Relaxed crystal structures

SiP2O7 (P21/c), relaxed in r2SCAN+rVV10:
{"group": "P2_1/c", "cell": {"a": 4.3, "b": 7.137, "c": 6.277, "beta": 103.89}, "sites": [["Si", "2a", 0, 0, 0], ["P", "4e", 0.3864, 0.1118, 0.6832], ["O", "2d", 0.5, 0, 0.5], ["O", "4e", 0.1474, 0.5111, 0.2611], ["O", "4e", 0.236, 0.2062, 0.0908], ["O", "4e", 0.3109, 0.6442, 0.6381]]}

Si(PO4)(OH) (P21/c), relaxed in r2SCAN+rVV10:
{"group": "P2_1/c", "cell": {"a": 6.853, "b": 6.843, "c": 6.876, "beta": 120.24}, "sites": [["H", "4e", 0.2203, 0.024, 0.2365], ["Si", "4e", 0.2484, 0.251, 0.4997], ["P", "4e", 0.2513, 0.6231, 0.2498], ["O", "4e", 0.0512, 0.736, 0.6528], ["O", "4e", 0.2541, 0.0057, 0.9329], ["O", "4e", 0.2454, 0.1648, 0.2485], ["O", "4e", 0.2406, 0.0075, 0.5642], ["O", "4e", 0.4552, 0.7417, 0.8482]]}

AlSiO3(OH) (P21/c), relaxed in r2SCAN+rVV10:
{"group": "P2_1/c", "cell": {"a": 6.961, "b": 4.34, "c": 9.184, "beta": 129.88}, "sites": [["Al", "4e", 0.1414, 0.0257, 0.4365], ["H", "4e", 0.1387, 0.5355, 0.6881], ["Si", "4e", 0.4046, 0.0217, 0.8191], ["O", "4e", 0.1341, 0.7078, 0.7601], ["O", "4e", 0.1364, 0.1978, 0.6235], ["O", "4e", 0.3725, 0.1904, 0.9788], ["O", "4e", 0.3939, 0.7038, 0.1536]]}

Be2SiO4 (R-3), relaxed in r2SCAN+rVV10:
{"group": "R-3", "cell": {"a": 12.444, "c": 8.229}, "sites": [["Be", "18f", 0.0157, 0.2101, 0.4156], ["Be", "18f", 0.0176, 0.2118, 0.0844], ["Si", "18f", 0.0161, 0.2116, 0.7499], ["O", "18f", 0.0002, 0.6672, 0.5834], ["O", "18f", 0.0869, 0.209, 0.5845], ["O", "18f", 0.0881, 0.2095, 0.2498], ["O", "18f", 0.088, 0.21, 0.9154]]}

BeAlSiO4(OH) (P21/c), relaxed in r2SCAN+rVV10:
{"group": "P2_1/c", "cell": {"a": 4.622, "b": 14.281, "c": 4.769, "beta": 100.22}, "sites": [["Be", "4e", 0.0431, 0.199, 0.3265], ["Al", "4e", 0.4575, 0.5552, 0.2482], ["H", "4e", 0.513, 0.2054, 0.4795], ["Si", "4e", 0.036, 0.6002, 0.6773], ["O", "4e", 0.0277, 0.7003, 0.8441], ["O", "4e", 0.151, 0.6227, 0.3783], ["O", "4e", 0.2621, 0.5317, 0.8816], ["O", "4e", 0.2906, 0.0537, 0.8985], ["O", "4e", 0.3802, 0.1688, 0.3426]]}
